Relaxed crystal structures

Cu2S (P4212), no spin, relaxed in r2SCAN+rVV10:
{"group": "P42_12", "cell": {"a": 4.933, "c": 4.009}, "sites": [["Cu", "4e", 0.3116, 0.3116, 0], ["S", "2c", 0, 0.5, 0.3195]]}

LiCu3S2 (C2/m), no spin, relaxed in r2SCAN+rVV10:
{"group": "C2/m", "cell": {"a": 6.619, "b": 3.924, "c": 7.614, "beta": 111.25}, "sites": [["Li", "2a", 0, 0, 0], ["Cu", "2c", 0, 0, 0.5], ["Cu", "4i", 0.4459, 0, 0.2715], ["S", "4i", 0.2405, 0, 0.7822]]}

PbCu2S2 (P-3m1), relaxed in r2SCAN+rVV10:
{"group": "P-3m1", "cell": {"a": 3.94, "c": 6.858}, "sites": [["Pb", "1a", 0, 0, 0], ["Cu", "2d", "1/3", "2/3", 0.3723], ["S", "2d", "1/3", "2/3", 0.7215]]}

LiCu3S2 (R3m), no spin, relaxed in r2SCAN+rVV10:
{"group": "R3m", "cell": {"a": 3.9, "c": 19.062}, "sites": [["Li", "3a", 0, 0, 0], ["Cu", "3a", 0, 0, 0.2445], ["Cu", "3a", 0, 0, 0.4976], ["Cu", "3a", 0, 0, 0.7522], ["S", "3a", 0, 0, 0.3731], ["S", "3a", 0, 0, 0.8755]]}
